Relaxed crystal structures

HoThCo4 (Pmmm), relaxed in r2SCAN:
{"group": "Pmmm", "cell": {"a": 3.961, "b": 3.963, "c": 6.872}, "sites": [["Ho", "1a", 0, 0, 0], ["Th", "1d", 0.5, 0, 0.5], ["Co", "2r", 0, 0.5, 0.3314], ["Co", "2t", 0.5, 0.5, 0.1646]]}

HoThCo4 (F-43m), relaxed in r2SCAN:
{"group": "F-43m", "cell": {"a": 7.199}, "sites": [["Ho", "4a", 0, 0, 0], ["Th", "4c", 0.25, 0.25, 0.25], ["Co", "16e", 0.6246, 0.6246, 0.6246]]}
